Relaxed crystal structures

AgGeSbS3 (P21/c), relaxed in r2SCAN:
{"group": "P2_1/a", "cell": {"a": 7.203, "b": 12.791, "c": 6.154, "beta": 88.01}, "sites": [["Ge", "4e", 0.4045, 0.4125, 0.3205], ["Sb", "4e", 0.3968, 0.0848, 0.2811], ["Ag", "4e", 0.3745, 0.747, 0.1773], ["S", "4e", 0.1423, 0.212, 0.3924], ["S", "4e", 0.1188, 0.6215, 0.104], ["S", "4e", 0.1431, 0.9458, 0.289]]}

AgGeSbSe3 (P21/c), relaxed in r2SCAN:
{"group": "P2_1/a", "cell": {"a": 7.537, "b": 13.286, "c": 6.303, "beta": 89.42}, "sites": [["Ge", "4e", 0.3975, 0.4147, 0.3169], ["Sb", "4e", 0.3917, 0.0834, 0.2746], ["Ag", "4e", 0.3738, 0.7511, 0.1934], ["Se", "4e", 0.1369, 0.216, 0.3725], ["Se", "4e", 0.1221, 0.6185, 0.1256], ["Se", "4e", 0.1377, 0.9419, 0.2776]]}

AgScGeSe3 (R3m), relaxed in r2SCAN:
{"group": "R3m", "cell": {"a": 3.912, "c": 32.457}, "sites": [["Ag", "3a", 0, 0, 0.763], ["Sc", "3a", 0, 0, -0.0007], ["Ge", "3a", 0, 0, 0.2165], ["Se", "3a", 0, 0, 0.3812], ["Se", "3a", 0, 0, 0.8417], ["Se", "3a", 0, 0, 0.6208]]}

YAgGeTe3 (R3m), relaxed in r2SCAN:
{"group": "R3m", "cell": {"a": 4.36, "c": 33.766}, "sites": [["Ag", "3a", 0, 0, 0.7652], ["Y", "3a", 0, 0, 0.0051], ["Ge", "3a", 0, 0, 0.2195], ["Te", "3a", 0, 0, 0.3928], ["Te", "3a", 0, 0, 0.8458], ["Te", "3a", 0, 0, 0.6202]]}

AgGeSbSe3 (Cc), relaxed in r2SCAN:
{"group": "Cc", "cell": {"a": 6.895, "b": 11.91, "c": 8.556, "beta": 118.8}, "sites": [["Ag", "4a", 0.065, 0.3573, 0.12], ["Ge", "4a", 0.0673, 0.0105, 0.1396], ["Sb", "4a", 0.0788, 0.6784, 0.1399], ["Se", "4a", 0.1151, 0.8488, -0.0396], ["Se", "4a", 0.6411, 0.6726, -0.022], ["Se", "4a", 0.1466, 0.531, -0.0647]]}

AgGeSbSe3 (P31), relaxed in r2SCAN:
{"group": "P3_1", "cell": {"a": 6.88, "c": 11.262}, "sites": [["Ag", "3a", 0.9449, 0.481, 0.11], ["Ge", "3a", 0.5836, 0.8019, 0.126], ["Sb", "3a", 0.2495, 0.1246, 0.1198], ["Se", "3a", 0.583, 0.4746, 0.0162], ["Se", "3a", 0.907, 0.1081, 0.0041], ["Se", "3a", 0.2973, 0.8331, -0.0142]]}

Ag2Ge2Sb2Se5S (Pc), relaxed in r2SCAN:
{"group": "Pc", "cell": {"a": 6.845, "b": 11.794, "c": 8.589, "beta": 118.35}, "sites": [["Ag", "2a", 0.065, 0.3603, 0.12], ["Ag", "2a", 0.5442, 0.8592, 0.1132], ["Ge", "2a", 0.0656, 0.0058, 0.1474], ["Ge", "2a", 0.5656, 0.5117, 0.139], ["Sb", "2a", 0.0782, 0.6835, 0.1434], ["Sb", "2a", 0.583, 0.1775, 0.1403], ["S", "2a", 0.115, 0.8509, -0.0159], ["Se", "2a", 0.6143, 0.3498, -0.041], ["Se", "2a", 0.639, 0.6756, -0.0209], ["Se", "2a", 0.1476, 0.1707, -0.011], ["Se", "2a", 0.1456, 0.5357, -0.0631], ["Se", "2a", 0.6432, 0.0288, -0.0666]]}

AgGeSbSe3 (P21/c), relaxed in r2SCAN:
{"group": "P2_1/n", "cell": {"a": 12.094, "b": 11.053, "c": 4.987, "beta": 90.86}, "sites": [["Ag", "4e", 0.0979, 0.1138, 0.2956], ["Ge", "4e", 0.4314, 0.1378, 0.1828], ["Sb", "4e", 0.7559, 0.141, 0.1874], ["Se", "4e", 0.2904, 0.1335, 0.5555], ["Se", "4e", 0.5908, 0.1844, 0.5042], ["Se", "4e", 0.9088, 0.1365, 0.5674]]}

AgGeSbSe3 (Cc), relaxed in r2SCAN:
{"group": "Cc", "cell": {"a": 6.876, "b": 12.084, "c": 9.114, "beta": 122.66}, "sites": [["Ag", "4a", 0.985, 0, -0.02], ["Ge", "4a", 0.0594, 0.6624, 0.0633], ["Sb", "4a", 0.0521, 0.3354, 0.0562], ["Se", "4a", 1.0408, 0.5036, -0.1345], ["Se", "4a", 0.5994, 0.3174, -0.1142], ["Se", "4a", 0.1171, 0.1772, -0.1116]]}

AgGeAsSe3 (Cc), relaxed in r2SCAN:
{"group": "Cc", "cell": {"a": 6.662, "b": 11.583, "c": 8.521, "beta": 116.8}, "sites": [["Ag", "4a", 0.065, 0.3567, 0.12], ["Ge", "4a", 0.0706, 0.0111, 0.1371], ["As", "4a", 0.0668, 0.6797, 0.112], ["Se", "4a", 0.1085, 0.845, -0.0475], ["Se", "4a", 0.6574, 0.6738, -0.0254], ["Se", "4a", 0.1463, 0.5361, -0.0662]]}

YAgGe2Te4 (R3m), relaxed in r2SCAN:
{"group": "R3m", "cell": {"a": 4.311, "c": 44.896}, "sites": [["Y", "3a", 0, 0, 0], ["Ag", "3a", 0, 0, 0.4053], ["Ge", "3a", 0, 0, 0.1629], ["Ge", "3a", 0, 0, 0.5763], ["Te", "3a", 0, 0, 0.708], ["Te", "3a", 0, 0, 0.4658], ["Te", "3a", 0, 0, 0.8779], ["Te", "3a", 0, 0, 0.2941]]}

Ag6Ge6Sb5AsSe18 (P1), relaxed in r2SCAN:
{"group": "P1", "cell": {"a": 11.854, "b": 11.853, "c": 8.55, "alpha": 89.97, "beta": 114.36, "gamma": 119.84}, "sites": [["Ag", "1a", 0.0433, 0.379, 0.12], ["Ag", "1a", 0.7069, 0.7097, 0.1164], ["Ag", "1a", 0.373, 0.046, 0.1181], ["Ag", "1a", 0.0408, 0.6641, 0.6203], ["Ag", "1a", 0.7008, 0.9938, 0.6143], ["Ag", "1a", 0.3751, 0.3319, 0.6235], ["Ge", "1a", 0.0402, 0.0277, 0.1366], ["Ge", "1a", 0.718, 0.3694, 0.1417], ["Ge", "1a", 0.3748, 0.7015, 0.1406], ["Ge", "1a", 0.0402, 0.0077, 0.6355], ["Ge", "1a", 0.7036, 0.343, 0.6327], ["Ge", "1a", 0.3732, 0.6788, 0.6367], ["As", "1a", 0.0449, 0.7038, 0.1187], ["Sb", "1a", 0.7165, 0.0372, 0.1365], ["Sb", "1a", 0.3848, 0.3724, 0.1393], ["Sb", "1a", 0.0471, 0.3468, 0.6356], ["Sb", "1a", 0.7144, 0.6799, 0.6357], ["Sb", "1a", 0.3784, 0.0119, 0.6328], ["Se", "1a", 0.0714, 0.8782, 0.9567], ["Se", "1a", 0.7426, 0.2203, 0.9571], ["Se", "1a", 0.4063, 0.5552, 0.9588], ["Se", "1a", 0.4245, 0.8871, 0.9768], ["Se", "1a", 0.093, 0.2175, 0.978], ["Se", "1a", 0.7736, 0.5606, 0.983], ["Se", "1a", 0.0913, 0.5834, 0.9401], ["Se", "1a", 0.7601, 0.9112, 0.9304], ["Se", "1a", 0.4368, 0.2526, 0.9374], ["Se", "1a", 0.0743, 0.1883, 0.46], ["Se", "1a", 0.7399, 0.5221, 0.4558], ["Se", "1a", 0.4013, 0.8528, 0.4528], ["Se", "1a", 0.4227, 0.5397, 0.4765], ["Se", "1a", 0.0881, 0.8711, 0.4708], ["Se", "1a", 0.755, 0.2057, 0.4731], ["Se", "1a", 0.0934, 0.5177, 0.4328], ["Se", "1a", 0.7598, 0.85, 0.4309], ["Se", "1a", 0.4235, 0.1827, 0.4277]]}

AgGeSbSe3 (Cc), relaxed in HSEsol:
{"group": "Cc", "cell": {"a": 6.825, "b": 11.792, "c": 8.332, "beta": 120.39}, "sites": [["Ag", "4a", 0.065, 0.3549, 0.12], ["Ge", "4a", 0.0734, 0.0077, 0.1511], ["Sb", "4a", 0.0791, 0.6765, 0.1485], ["Se", "4a", 0.1101, 0.8464, -0.0389], ["Se", "4a", 0.6319, 0.6692, -0.0255], ["Se", "4a", 0.1417, 0.5289, -0.0618]]}

Ag2Ge2Sb2Se5S (Pc), relaxed in r2SCAN:
{"group": "Pc", "cell": {"a": 6.836, "b": 11.847, "c": 8.488, "beta": 118.65}, "sites": [["Ag", "2a", 0.065, 0.3655, 0.125], ["Ag", "2a", 0.5648, 0.8554, 0.1204], ["Ge", "2a", 0.0607, 0.0096, 0.1381], ["Ge", "2a", 0.5512, 0.5114, 0.1348], ["Sb", "2a", 0.0753, 0.6739, 0.1363], ["Sb", "2a", 0.5736, 0.1783, 0.1405], ["S", "2a", 0.1492, 0.5331, -0.0562], ["Se", "2a", 0.1112, 0.8463, -0.0422], ["Se", "2a", 0.6108, 0.3497, -0.0407], ["Se", "2a", 0.6327, 0.6714, -0.0291], ["Se", "2a", 0.1337, 0.1755, -0.0214], ["Se", "2a", 0.6388, 0.0306, -0.0693]]}

Ag2Ge2Sb2Se5S (P21), relaxed in r2SCAN:
{"group": "P2_1", "cell": {"a": 13.222, "b": 4.21, "c": 11.226, "beta": 89.83}, "sites": [["Ag", "2a", 0.2091, 0.25, 0.1325], ["Ag", "2a", 0.7078, 0.2498, 0.3523], ["Ge", "2a", 0.3696, 0.3896, 0.4713], ["Ge", "2a", 0.8711, 0.3831, 1.0342], ["Sb", "2a", 0.0395, 0.4926, 0.68], ["Sb", "2a", 0.5421, 0.4763, 0.8223], ["Se", "2a", 0.0342, 0.5449, 0.1314], ["Se", "2a", 0.5324, 0.5383, 0.3669], ["Se", "2a", 0.3789, 0.5133, 0.0477], ["Se", "2a", 0.8776, 0.5251, 0.4456], ["S", "2a", 0.1872, 0.5159, 0.8186], ["Se", "2a", 0.6999, 0.49, 0.6784]]}
